Relaxed point defects in BaZn2O3 (Cmc21)

Each is one defect in a periodic cell, named by the atoms that it adds and removes. Nearby atoms may have rearranged, and its site needn't be the most stable one. Unless it was free, the lattice is the bulk crystal's, which may come from another functional.

One O vacancy (Ba12O35Zn24, charge +2), loosely relaxed in r2SCAN:
71
Lattice="10.5653 0 0 0 0 -11.1744 5.2827 9.0834 -5.5872" pbc="T T T"
O 13.558 8.37 -14.894
O 7.668 8.482 -14.941
Ba 5.335 7.413 -14.072
O 10.548 7.563 -14.088
Zn 8.641 7.06 -14.001
Zn 12.445 7.061 -13.988
O 7.701 3.615 -12.188
O 3.228 3.754 -12.118
O 8.242 6.674 -12.119
O 12.823 6.743 -12.056
Zn 12.436 4.94 -11.636
O 5.221 1.359 -11.336
Ba 10.426 1.706 -11.303
Zn 7.107 1.933 -11.28
O 10.653 4.455 -11.294
Ba 5.463 4.849 -11.344
O 5.317 7.545 -11.341
Zn 13.993 8.072 -11.263
Zn 3.373 2.016 -11.217
Zn 8.723 4.979 -11.226
Ba 10.529 7.797 -11.244
Zn 7.212 8.094 -11.245
O 7.456 2.289 -9.379
O 2.885 2.526 -9.356
O 13.651 8.319 -9.353
O 7.696 8.442 -9.369
O 8.4 5.289 -9.322
O 10.528 1.625 -8.586
O 5.297 4.757 -8.622
Zn 1.864 1.084 -8.474
Ba 5.273 1.097 -8.516
Zn 7.194 4.01 -8.467
Ba 10.709 4.306 -8.49
Zn 8.697 7.041 -8.453
O 10.618 7.565 -8.539
Zn 8.634 1.039 -8.446
Ba 5.406 7.452 -8.448
Zn 3.661 3.897 -8.321
Zn 12.48 7.482 -8.173
O 2.273 0.708 -6.597
O 8.271 0.682 -6.554
O 7.484 3.709 -6.568
O 8.214 6.762 -6.583
O 3.023 3.749 -6.541
O 12.837 6.644 -6.522
O 5.251 1.391 -5.806
O 10.52 4.461 -5.799
Ba 10.551 1.723 -5.728
Zn 3.393 1.998 -5.659
Zn 7.12 1.992 -5.675
Ba 5.336 4.89 -5.662
Zn 8.621 5.03 -5.714
O 5.272 7.589 -5.727
Zn 12.421 4.969 -5.57
Ba 10.475 7.729 -5.624
Zn 13.923 8.004 -5.598
Zn 7.179 8.123 -5.634
O 7.507 2.317 -3.775
O 2.998 2.38 -3.778
O 8.211 5.401 -3.816
O 12.728 5.317 -3.672
O 10.54 1.519 -2.988
Ba 10.398 4.236 -3.003
O 5.304 4.677 -2.978
Zn 8.643 1.028 -2.894
Zn 1.903 1.065 -2.867
Ba 5.205 1.278 -2.896
Zn 7.162 4.038 -2.883
Zn 3.436 4.072 -2.892
O 8.112 0.53 -1.056
O 2.185 0.769 -0.949

One O vacancy (Ba12O35Zn24, charge +1, atomic moments summing to 0.5 μB), loosely relaxed in r2SCAN:
71
Lattice="10.5653 0 0 0 0 -11.1744 5.2827 9.0834 -5.5872" pbc="T T T"
O 13.59 8.359 -14.919
O 7.627 8.46 -14.944
Ba 5.339 7.376 -14.082
O 10.582 7.632 -14.12
Zn 8.68 7.087 -14.03
Zn 12.469 7.063 -13.997
O 7.654 3.667 -12.16
O 3.115 3.76 -12.118
O 8.3 6.728 -12.135
O 12.846 6.71 -12.078
O 5.262 1.408 -11.365
Ba 10.526 1.722 -11.305
Zn 3.393 2.018 -11.254
Ba 5.41 4.835 -11.343
Zn 12.48 4.987 -11.27
O 5.314 7.545 -11.347
Ba 10.572 7.843 -11.296
Zn 7.154 1.977 -11.245
O 10.62 4.48 -11.245
Zn 8.698 5.026 -11.231
Zn 7.215 8.086 -11.248
Zn 13.977 8.053 -11.235
O 2.891 2.457 -9.391
O 7.683 8.447 -9.371
O 7.463 2.323 -9.328
O 8.246 5.352 -9.346
O 13.619 8.307 -9.324
O 10.513 1.569 -8.573
O 5.22 4.695 -8.606
O 10.632 7.501 -8.583
Zn 1.857 1.075 -8.463
Ba 5.178 1.247 -8.502
Zn 3.365 4.119 -8.49
Zn 8.703 7.061 -8.458
Ba 5.395 7.416 -8.483
Zn 8.607 1.011 -8.44
Zn 7.104 4.049 -8.444
Ba 10.465 4.24 -8.446
Zn 12.508 7.067 -8.393
O 2.265 0.708 -6.585
O 2.987 3.72 -6.612
O 7.501 3.738 -6.551
O 8.323 6.764 -6.559
O 8.262 0.67 -6.538
O 12.877 6.666 -6.549
O 5.252 1.441 -5.79
O 10.535 4.435 -5.755
O 5.307 7.53 -5.756
Ba 10.541 1.708 -5.696
Zn 3.373 2.016 -5.664
Zn 7.136 2.007 -5.667
Ba 5.246 4.809 -5.699
Ba 10.597 7.792 -5.662
Zn 7.212 8.091 -5.655
Zn 8.644 5.036 -5.648
Zn 12.43 4.967 -5.628
Zn 13.964 8.028 -5.64
O 7.513 2.294 -3.757
O 3.008 2.391 -3.77
O 8.3 5.371 -3.75
O 12.788 5.349 -3.737
O 10.547 1.529 -2.993
O 5.31 4.659 -2.988
Zn 8.641 0.993 -2.856
Zn 1.9 1.061 -2.881
Ba 5.235 1.226 -2.924
Zn 7.179 4.028 -2.876
Zn 3.423 4.092 -2.858
Ba 10.522 4.245 -2.912
O 8.247 0.631 -0.97
O 2.247 0.727 -0.981

One Ba vacancy (Ba11O36Zn24, charge -2), loosely relaxed in r2SCAN:
71
Lattice="10.5653 0 0 0 0 -11.1744 5.2827 9.0834 -5.5872" pbc="T T T"
O 7.603 8.337 -14.946
O 13.535 8.332 -14.945
Ba 5.285 7.385 -14.118
O 10.574 7.753 -14.137
Zn 12.407 7.043 -13.973
Zn 8.737 7.052 -13.975
O 3.086 3.75 -12.069
O 7.476 3.751 -12.073
O 8.314 6.738 -12.085
O 12.833 6.735 -12.082
O 10.566 4.324 -11.69
O 5.292 7.493 -11.404
O 5.279 1.457 -11.273
Ba 10.566 1.749 -11.314
Ba 5.284 4.887 -11.29
Zn 8.788 5.009 -11.277
Zn 12.343 5.01 -11.272
Ba 10.573 7.999 -11.313
Zn 7.151 8.151 -11.286
Zn 14 8.15 -11.288
Zn 3.394 2.015 -11.181
Zn 7.164 2.019 -11.183
O 7.599 8.344 -9.378
O 13.539 8.344 -9.382
O 2.959 2.348 -9.298
O 7.597 2.348 -9.299
O 8.531 5.258 -9.319
O 12.592 5.261 -9.315
O 10.563 1.272 -8.649
O 5.278 4.642 -8.591
O 10.569 7.827 -8.568
Zn 3.35 4.103 -8.477
Zn 7.205 4.103 -8.48
Zn 8.766 7.032 -8.504
Zn 12.374 7.037 -8.498
Ba 5.283 7.446 -8.49
Zn 1.915 0.947 -8.391
Zn 8.642 0.946 -8.393
Ba 5.278 1.323 -8.395
Ba 10.559 3.901 -8.212
O 2.697 0.562 -6.656
O 7.877 0.559 -6.652
O 2.974 3.764 -6.572
O 7.59 3.768 -6.574
O 8.249 6.791 -6.616
O 12.887 6.788 -6.611
O 10.564 4.841 -5.822
O 5.285 7.514 -5.775
Ba 5.285 4.738 -5.714
Zn 8.632 5.128 -5.662
Zn 12.497 5.124 -5.662
Ba 10.568 7.818 -5.693
Zn 7.181 8.093 -5.66
Zn 13.955 8.094 -5.66
O 5.286 1.753 -5.643
Zn 3.283 2.062 -5.613
Zn 7.29 2.063 -5.615
O 2.94 2.39 -3.712
O 7.622 2.393 -3.712
O 12.791 5.345 -3.737
O 8.337 5.354 -3.737
Ba 10.562 3.886 -3.266
O 5.28 4.61 -2.987
Zn 1.912 0.961 -2.895
Zn 8.644 0.964 -2.894
Ba 5.28 1.403 -2.858
O 10.561 1.283 -2.81
Zn 3.367 4.099 -2.796
Zn 7.194 4.103 -2.801
O 2.322 0.711 -0.966
O 8.24 0.713 -0.963

One Zn vacancy (Ba12O36Zn23, charge -2), loosely relaxed in r2SCAN:
71
Lattice="10.5653 0 0 0 0 -11.1744 5.2827 9.0834 -5.5872" pbc="T T T"
O 7.695 8.372 -14.913
O 13.555 8.512 -14.919
Zn 12.614 7.027 -14.086
O 10.663 7.366 -14.077
Zn 8.701 7.001 -13.957
Ba 5.296 7.474 -13.942
O 2.786 3.382 -12.382
O 13.345 6.863 -12.306
O 8.384 6.759 -12.074
O 6.914 3.872 -11.981
O 5.308 1.12 -11.423
O 10.18 4.385 -11.406
Zn 3.517 1.894 -11.346
Ba 10.759 1.887 -11.325
Zn 7.033 2.07 -11.226
Ba 4.42 5.03 -11.242
Zn 8.31 4.97 -11.212
Ba 10.972 6.952 -11.195
O 5.405 7.8 -11.244
Zn 7.367 8.126 -11.209
Zn 14.043 8.305 -11.221
O 3.195 2.307 -9.414
O 12.767 5.352 -9.358
O 7.401 2.35 -9.278
O 8.194 5.38 -9.272
O 13.54 8.446 -9.309
O 7.74 8.478 -9.318
O 10.636 1.594 -8.633
Ba 10.503 4.323 -8.616
Zn 1.98 1.058 -8.537
Zn 8.695 1.154 -8.457
Zn 3.343 4.046 -8.461
Zn 6.975 4.093 -8.453
O 5.16 4.834 -8.549
O 10.617 7.421 -8.486
Ba 5.407 7.491 -8.517
Ba 5.31 0.97 -8.431
Zn 12.585 7.004 -8.368
Zn 8.675 7.053 -8.396
O 2.381 0.695 -6.668
O 2.938 3.652 -6.587
O 8.49 0.946 -6.504
O 7.336 3.804 -6.504
O 8.244 6.69 -6.512
O 12.958 6.781 -6.469
O 5.374 1.258 -5.812
Zn 3.555 1.947 -5.757
O 10.521 4.533 -5.838
Ba 10.815 1.832 -5.713
Ba 5.125 4.971 -5.721
Zn 12.434 5.014 -5.704
O 5.278 7.612 -5.718
Ba 10.548 7.61 -5.654
Zn 7.161 2.074 -5.608
Zn 8.585 4.969 -5.594
Zn 7.183 8.028 -5.595
Zn 13.977 8.248 -5.636
O 3.077 2.294 -3.909
O 12.841 5.311 -3.83
O 7.423 2.369 -3.658
O 8.305 5.276 -3.664
O 5.174 4.836 -3.061
Ba 5.262 0.982 -3.044
O 10.608 1.564 -3.037
Zn 3.42 3.969 -2.937
Zn 1.98 1.109 -2.839
Zn 8.673 1.115 -2.846
Zn 6.984 4.1 -2.756
Ba 10.636 4.3 -2.81
O 2.314 0.566 -0.999
O 8.403 0.909 -0.911

One interstitial O atom (Ba12O37Zn24, charge -2), relaxed in r2SCAN:
73
Lattice="10.5653 0 0 0 0 -11.1744 5.2827 9.0834 -5.5872" pbc="T T T"
O 7.722 8.431 -14.9
O 13.41 8.399 -14.938
O 10.584 7.346 -14.058
Zn 8.652 6.975 -14
Zn 12.516 6.969 -14.002
Ba 5.282 7.553 -14.035
O 3.042 3.682 -12.275
O 7.429 3.702 -12.115
O 8.191 6.707 -12.107
O 13.001 6.66 -12.14
O 5.327 0.993 -11.497
O 10.573 4.565 -11.459
Ba 5.247 4.999 -11.275
Ba 10.604 7.583 -11.251
O 5.293 7.815 -11.267
Ba 10.662 1.769 -11.24
Zn 7.011 1.97 -11.212
Zn 8.629 4.947 -11.239
Zn 12.532 4.901 -11.245
Zn 7.244 8.149 -11.207
Zn 13.903 8.09 -11.186
Zn 3.507 2.093 -11.101
O 4.702 3.028 -9.806
O 2.066 2.557 -9.643
O 12.949 5.417 -9.408
O 7.533 2.367 -9.34
O 8.44 5.27 -9.327
O 7.739 8.457 -9.332
O 13.477 8.49 -9.323
Zn 3.611 4.064 -8.615
Ba 10.742 4.165 -8.571
Ba 5.355 1.04 -8.496
Zn 1.89 1.086 -8.482
O 10.453 1.284 -8.45
Zn 7.063 4.098 -8.486
O 10.601 7.466 -8.505
Zn 8.553 1.028 -8.433
O 5.455 5.207 -8.37
Zn 8.673 6.978 -8.413
Zn 12.529 7.043 -8.422
Ba 5.302 7.68 -8.418
O 3.159 3.711 -6.701
O 2.257 0.749 -6.601
O 13.002 6.704 -6.554
O 8.139 0.661 -6.545
O 7.474 3.673 -6.539
O 8.248 6.701 -6.511
O 10.609 4.441 -5.858
O 5.238 1.224 -5.785
Zn 12.547 4.935 -5.753
Ba 5.307 5.019 -5.76
Ba 10.482 1.676 -5.749
Zn 3.452 2.021 -5.724
Zn 8.67 4.939 -5.693
Zn 7.04 1.988 -5.624
Ba 10.627 7.557 -5.639
O 5.332 7.731 -5.642
Zn 13.947 8.141 -5.626
Zn 7.288 8.152 -5.626
O 12.87 5.335 -3.863
O 3.028 2.396 -3.844
O 8.362 5.27 -3.768
O 7.407 2.332 -3.725
O 10.569 1.573 -3.008
O 5.307 4.842 -3.007
Zn 1.953 1.122 -2.856
Ba 5.179 1.067 -2.901
Zn 3.502 4.088 -2.931
Zn 7.103 4.067 -2.852
Ba 10.659 4.279 -2.946
Zn 8.605 1.126 -2.811
O 2.357 0.743 -0.99
O 8.342 0.761 -0.928

One interstitial O atom (Ba12O37Zn24, charge -1, atomic moments summing to 0.9 μB), relaxed in r2SCAN:
73
Lattice="10.5653 0 0 0 0 -11.1744 5.2827 9.0834 -5.5872" pbc="T T T"
O 7.704 8.41 -14.902
O 13.426 8.399 -14.938
O 10.589 7.392 -14.063
Ba 5.272 7.543 -14.058
Zn 8.662 6.974 -13.997
Zn 12.512 6.971 -14.009
O 3.098 3.685 -12.246
O 7.414 3.713 -12.109
O 8.203 6.704 -12.103
O 13.007 6.658 -12.148
O 10.579 4.539 -11.463
O 5.251 1.081 -11.423
Ba 10.638 1.748 -11.271
Zn 12.534 4.904 -11.266
Ba 5.256 5.052 -11.335
O 5.295 7.813 -11.297
Zn 7.005 1.996 -11.2
Zn 8.636 4.946 -11.239
Ba 10.61 7.569 -11.218
Zn 7.248 8.146 -11.214
Zn 13.903 8.095 -11.199
Zn 3.51 2.064 -11.096
O 4.647 3.082 -9.794
O 2.163 2.482 -9.675
O 12.9 5.413 -9.408
O 7.49 2.349 -9.321
O 8.452 5.271 -9.32
O 7.716 8.439 -9.329
O 13.495 8.471 -9.327
Zn 3.564 4.124 -8.577
Ba 10.727 4.156 -8.579
Zn 1.893 1.047 -8.472
O 10.472 1.342 -8.479
Zn 7.113 4.091 -8.465
O 5.426 5.105 -8.46
O 10.597 7.52 -8.487
Ba 5.302 7.629 -8.45
Ba 5.368 1.026 -8.429
Zn 8.571 1.026 -8.44
Zn 8.685 6.989 -8.411
Zn 12.511 7.056 -8.417
O 3.159 3.711 -6.693
O 8.148 0.671 -6.555
O 2.274 0.751 -6.597
O 12.997 6.698 -6.556
O 7.46 3.692 -6.529
O 8.239 6.704 -6.517
O 10.606 4.449 -5.87
O 5.251 1.231 -5.754
Ba 5.306 5.023 -5.756
Ba 10.493 1.667 -5.731
Zn 3.459 2.024 -5.707
Zn 8.676 4.949 -5.69
Zn 12.537 4.938 -5.748
Ba 10.62 7.592 -5.659
O 5.324 7.751 -5.682
Zn 7.062 1.997 -5.614
Zn 7.282 8.149 -5.63
Zn 13.936 8.137 -5.633
O 12.861 5.329 -3.855
O 3.021 2.391 -3.833
O 8.374 5.275 -3.766
O 7.448 2.338 -3.724
O 10.577 1.523 -2.979
Ba 10.648 4.247 -2.952
O 5.31 4.829 -3.033
Zn 1.967 1.097 -2.851
Ba 5.205 1.106 -2.898
Zn 3.494 4.084 -2.928
Zn 7.117 4.07 -2.857
Zn 8.612 1.099 -2.808
O 2.384 0.752 -0.977
O 8.264 0.752 -0.929

One interstitial Ba atom (Ba13O36Zn24, charge +2), loosely relaxed in r2SCAN:
73
Lattice="10.5653 0 0 0 0 -11.1744 5.2827 9.0834 -5.5872" pbc="T T T"
O 13.698 8.439 -15.098
O 7.302 8.316 -14.976
O 10.514 7.802 -14.293
Zn 12.389 7.225 -14.2
Zn 8.638 7.179 -14.071
Ba 5.177 7.062 -13.997
O 12.944 7.13 -12.351
O 8.211 6.799 -12.208
O 7.929 3.65 -12.145
O 2.943 3.835 -12.023
O 10.699 5.304 -11.515
O 5.35 1.761 -11.45
Zn 12.743 5.572 -11.376
O 5.282 7.399 -11.38
Ba 10.505 7.942 -11.421
Ba 10.223 0.676 -11.277
Zn 3.47 1.987 -11.276
Zn 7.314 1.962 -11.296
Ba 5.492 4.578 -11.253
Zn 7.124 8.063 -11.266
Zn 14.081 8.238 -11.276
Zn 8.741 5.195 -11.234
Ba 11.516 3.262 -10.389
O 7.64 2.354 -9.409
O 12.813 5.35 -9.38
O 8.182 5.493 -9.382
O 13.633 8.368 -9.389
O 7.378 8.487 -9.351
O 3.087 2.284 -9.329
O 10.515 7.683 -8.671
Ba 5.265 7.103 -8.643
O 10.644 1.678 -8.549
Zn 7.251 4.058 -8.465
O 5.291 4.42 -8.527
Zn 12.427 7.163 -8.536
Zn 8.586 7.275 -8.535
Zn 1.922 0.933 -8.419
Zn 8.767 1.09 -8.444
Ba 5.375 1.439 -8.435
Zn 3.369 4.059 -8.38
Ba 10.366 4.965 -7.911
O 2.397 0.651 -6.559
O 8.444 0.849 -6.559
O 7.663 3.8 -6.585
O 12.453 6.537 -6.641
O 8.493 6.715 -6.602
O 2.919 3.694 -6.522
O 5.189 7.272 -5.937
Ba 10.56 8.156 -5.752
O 5.342 1.697 -5.75
Zn 7.299 2.093 -5.658
Zn 13.709 7.588 -5.703
Zn 7.26 7.851 -5.674
Ba 10.712 1.796 -5.645
Zn 3.39 2.005 -5.608
Ba 5.299 4.599 -5.648
Zn 12.418 4.916 -5.466
Zn 8.626 5.045 -5.461
O 10.515 4.392 -5.449
O 7.66 2.374 -3.77
O 2.911 2.356 -3.721
O 8.156 5.446 -3.679
O 12.976 5.464 -3.704
Ba 5.339 1.356 -2.993
Zn 8.64 0.979 -2.856
O 5.301 4.366 -2.859
Zn 3.353 4.023 -2.773
Zn 7.232 4.011 -2.778
Ba 10.467 4.265 -2.781
Zn 1.828 1.058 -2.739
O 10.497 1.57 -2.664
O 7.874 0.35 -1.1
O 2.284 0.643 -0.851

One interstitial Zn atom (Ba12O36Zn25, charge +2), loosely relaxed in r2SCAN:
73
Lattice="10.5653 0 0 0 0 -11.1744 5.2827 9.0834 -5.5872" pbc="T T T"
O 13.734 8.469 -14.995
O 7.463 8.341 -14.943
O 10.575 7.76 -14.234
Ba 5.263 7.097 -14.146
Zn 12.466 7.225 -14.109
Zn 8.705 7.137 -14.006
O 12.76 6.913 -12.184
O 7.79 3.604 -12.15
O 3.006 3.806 -12.099
O 8.499 6.68 -12.098
Ba 10.283 1.36 -11.469
O 5.331 7.364 -11.481
O 5.25 1.596 -11.393
Zn 3.351 2.012 -11.364
Zn 7.189 1.934 -11.277
Ba 5.422 4.649 -11.289
Zn 12.526 5.249 -11.33
Zn 7.209 7.951 -11.322
Ba 10.576 8.006 -11.307
Zn 14.069 8.094 -11.335
O 10.704 4.22 -11.153
Zn 8.783 4.962 -11.148
Zn 11.872 3.303 -9.88
O 7.547 2.324 -9.386
O 2.924 2.369 -9.407
O 8.079 5.472 -9.392
O 13.598 8.262 -9.434
O 7.472 8.456 -9.431
O 12.631 5.191 -9.313
O 10.71 1.99 -8.739
Ba 5.311 7.209 -8.601
O 10.523 7.603 -8.626
Zn 1.848 0.938 -8.453
Zn 8.803 1.131 -8.494
Ba 5.244 1.349 -8.531
Zn 7.148 4.028 -8.474
O 5.235 4.495 -8.544
Zn 12.427 7.055 -8.485
Zn 8.586 7.224 -8.496
Zn 3.361 4.107 -8.312
Ba 10.196 4.734 -8.055
O 2.393 0.601 -6.618
O 8.528 0.77 -6.599
O 7.686 3.779 -6.607
O 12.715 6.621 -6.595
O 8.386 6.729 -6.576
O 2.942 3.665 -6.488
O 5.249 7.458 -5.895
O 5.359 1.606 -5.838
Ba 10.58 7.952 -5.753
Ba 10.748 1.805 -5.663
Zn 7.312 2.033 -5.745
Ba 5.306 4.64 -5.696
Zn 13.879 7.882 -5.708
Zn 7.168 7.982 -5.679
Zn 3.419 1.953 -5.647
O 10.539 4.458 -5.503
Zn 12.448 4.994 -5.527
Zn 8.629 5.072 -5.472
O 2.972 2.336 -3.767
O 7.597 2.31 -3.833
O 8.215 5.414 -3.65
O 12.925 5.454 -3.693
Zn 8.625 0.916 -2.972
O 10.505 1.555 -2.965
Zn 1.855 1.031 -2.854
Ba 5.321 1.332 -2.945
O 5.322 4.392 -2.946
Zn 3.378 4.035 -2.842
Zn 7.248 3.959 -2.825
Ba 10.555 4.328 -2.794
O 7.992 0.468 -1.119
O 2.224 0.655 -0.963

O in place of one Ba atom (Ba11O37Zn24, charge -2), loosely relaxed in r2SCAN:
72
Lattice="10.5653 0 0 0 0 -11.1744 5.2827 9.0834 -5.5872" pbc="T T T"
O 7.604 8.307 -14.959
O 13.538 8.301 -14.964
Ba 5.29 7.362 -14.153
O 10.568 7.792 -14.158
Zn 8.756 7.042 -13.989
Zn 12.379 7.042 -13.994
O 3.072 3.752 -12.08
O 7.489 3.75 -12.082
O 8.336 6.724 -12.1
O 12.806 6.722 -12.104
O 10.562 4.235 -11.565
O 5.29 7.492 -11.44
Ba 10.57 1.624 -11.3
Ba 5.28 4.853 -11.305
Zn 8.793 5.005 -11.265
Zn 12.33 5.008 -11.268
Zn 7.16 8.142 -11.306
Ba 10.572 8.071 -11.309
Zn 13.987 8.14 -11.31
O 5.284 1.515 -11.233
Zn 3.379 2.035 -11.166
Zn 7.191 2.034 -11.164
O 7.59 8.33 -9.394
O 13.546 8.323 -9.398
O 2.896 2.341 -9.294
O 7.669 2.341 -9.291
O 8.505 5.279 -9.318
O 12.613 5.275 -9.321
O 10.569 1.154 -8.68
O 5.278 4.593 -8.625
O 10.567 7.865 -8.587
Zn 3.347 4.096 -8.497
Zn 7.205 4.095 -8.495
Zn 8.782 7.042 -8.51
Zn 12.349 7.037 -8.513
Ba 5.286 7.418 -8.531
Zn 1.921 0.906 -8.37
Zn 8.651 0.9 -8.373
Ba 5.28 1.399 -8.353
Ba 10.557 3.804 -8.329
O 2.758 0.542 -6.659
O 7.818 0.541 -6.657
O 3.028 3.78 -6.583
O 7.532 3.785 -6.581
O 8.32 6.799 -6.603
O 12.819 6.793 -6.606
O 10.562 4.823 -5.874
O 10.559 3.305 -5.791
O 5.289 7.497 -5.819
Ba 5.278 4.693 -5.707
Zn 8.558 5.121 -5.668
Zn 12.567 5.115 -5.669
Ba 10.572 7.928 -5.698
Zn 7.19 8.072 -5.675
Zn 13.953 8.069 -5.682
O 5.282 1.788 -5.619
Zn 3.237 2.07 -5.605
Zn 7.327 2.071 -5.61
O 2.928 2.38 -3.698
O 7.634 2.379 -3.702
O 8.373 5.329 -3.745
O 12.748 5.326 -3.748
Ba 10.559 3.811 -3.242
O 5.28 4.58 -2.993
Zn 1.915 0.939 -2.894
Zn 8.641 0.935 -2.896
Ba 5.279 1.44 -2.869
O 10.561 1.204 -2.758
Zn 3.351 4.098 -2.804
Zn 7.205 4.095 -2.807
O 2.381 0.686 -0.97
O 8.187 0.685 -0.97

O in place of one Ba atom (Ba11O37Zn24, charge -4), loosely relaxed in r2SCAN:
72
Lattice="10.5653 0 0 0 0 -11.1744 5.2827 9.0834 -5.5872" pbc="T T T"
O 7.673 8.314 -14.993
O 13.572 8.227 -14.937
Ba 5.356 7.286 -14.187
O 10.595 7.827 -14.159
Zn 8.808 7.028 -14.004
Zn 12.371 6.995 -13.982
O 3.029 3.776 -12.051
O 8.379 6.776 -12.11
O 12.826 6.757 -12.082
O 7.499 3.789 -12.036
O 10.557 4.403 -11.852
O 5.344 7.452 -11.454
O 5.283 1.619 -11.296
Ba 10.591 1.898 -11.33
Ba 5.256 4.814 -11.264
Zn 8.835 5.055 -11.281
Zn 12.282 5.051 -11.279
Ba 10.606 8.123 -11.341
Zn 14.069 8.135 -11.295
Zn 7.181 8.181 -11.343
Zn 3.386 2.061 -11.162
Zn 7.177 2.063 -11.139
O 7.607 8.344 -9.431
O 13.599 8.28 -9.379
O 2.902 2.352 -9.288
O 12.496 5.249 -9.316
O 8.528 5.254 -9.336
O 7.617 2.3 -9.246
O 10.586 1.054 -8.814
O 5.269 4.517 -8.552
Zn 8.806 7.028 -8.572
O 10.57 7.893 -8.623
Zn 3.266 4.125 -8.492
Zn 7.252 4.083 -8.468
Zn 12.339 7.026 -8.521
Zn 8.673 0.841 -8.427
Zn 1.918 0.877 -8.402
Ba 5.361 7.377 -8.443
Ba 5.205 1.431 -8.28
Ba 10.52 3.627 -7.792
O 7.966 0.528 -6.662
O 2.839 0.564 -6.704
O 8.132 6.887 -6.736
O 7.717 3.802 -6.572
O 2.902 3.865 -6.589
O 12.873 6.908 -6.642
O 10.505 5.353 -5.796
O 5.286 7.419 -5.763
Zn 2.305 2.15 -5.654
O 10.98 2.37 -5.693
Ba 5.24 4.463 -5.655
Zn 8.558 5.321 -5.689
Zn 12.458 5.274 -5.681
Ba 10.516 7.961 -5.738
Zn 7.12 8.146 -5.677
Zn 14.005 8.113 -5.653
O 5.499 1.806 -5.617
Zn 7.476 2.062 -5.614
O 12.769 5.315 -3.75
O 8.216 5.393 -3.765
O 2.919 2.366 -3.737
O 7.77 2.388 -3.676
Ba 10.478 3.659 -3.627
Ba 5.272 1.48 -2.967
O 5.265 4.464 -2.951
Zn 1.919 0.932 -2.888
Zn 8.657 0.871 -2.833
Zn 3.282 4.06 -2.782
Zn 7.236 4.073 -2.764
O 10.576 1.068 -2.62
O 2.373 0.735 -0.953
O 8.237 0.743 -0.895

O in place of one Ba atom (Ba11O37Zn24, charge -3, atomic moments summing to 0.8 μB), relaxed in r2SCAN:
72
Lattice="10.5653 0 0 0 0 -11.1744 5.2827 9.0834 -5.5872" pbc="T T T"
O 7.628 8.315 -14.958
O 13.557 8.263 -14.951
Ba 5.308 7.308 -14.173
O 10.585 7.831 -14.155
Zn 12.373 7.029 -13.983
Zn 8.788 7.051 -13.987
O 3.033 3.747 -12.063
O 12.825 6.738 -12.09
O 8.399 6.782 -12.087
O 7.491 3.788 -12.048
O 10.554 4.343 -11.78
O 5.331 7.431 -11.439
O 5.289 1.558 -11.308
Ba 10.6 1.806 -11.33
Ba 5.254 4.815 -11.283
Zn 8.821 5.046 -11.278
Zn 12.295 5.029 -11.288
Zn 7.171 8.138 -11.309
Ba 10.623 8.104 -11.325
Zn 14.057 8.113 -11.3
Zn 3.399 2.028 -11.172
Zn 7.181 2.047 -11.165
O 7.588 8.324 -9.398
O 13.583 8.295 -9.389
O 2.915 2.345 -9.299
O 7.597 2.318 -9.269
O 8.531 5.26 -9.325
O 12.516 5.252 -9.323
O 10.564 1.155 -8.765
O 5.265 4.549 -8.581
O 10.571 7.882 -8.612
Zn 3.289 4.115 -8.502
Zn 7.224 4.093 -8.482
Zn 8.797 7.039 -8.538
Zn 12.346 7.035 -8.525
Ba 5.319 7.383 -8.455
Zn 1.895 0.902 -8.409
Zn 8.653 0.879 -8.425
Ba 5.215 1.42 -8.287
Ba 10.504 3.774 -8.053
O 7.986 0.53 -6.652
O 2.694 0.593 -6.657
O 8.248 6.852 -6.659
O 7.688 3.79 -6.59
O 2.939 3.857 -6.595
O 12.866 6.882 -6.641
O 10.554 5.099 -5.807
O 5.294 7.434 -5.775
O 10.98 2.547 -5.724
Ba 5.258 4.48 -5.671
Zn 8.602 5.227 -5.666
Zn 12.498 5.247 -5.669
Ba 10.558 7.925 -5.721
Zn 7.153 8.093 -5.662
Zn 13.997 8.103 -5.664
O 5.475 1.775 -5.637
Zn 7.449 2.057 -5.62
Zn 2.383 2.209 -5.641
O 2.89 2.379 -3.733
O 7.745 2.407 -3.689
O 12.762 5.333 -3.735
O 8.278 5.382 -3.742
Ba 10.493 3.772 -3.416
Ba 5.258 1.47 -2.983
O 5.262 4.498 -2.96
Zn 1.928 0.921 -2.873
Zn 8.653 0.899 -2.865
Zn 3.299 4.074 -2.788
Zn 7.216 4.089 -2.776
O 10.576 1.143 -2.706
O 2.367 0.698 -0.951
O 8.251 0.732 -0.925
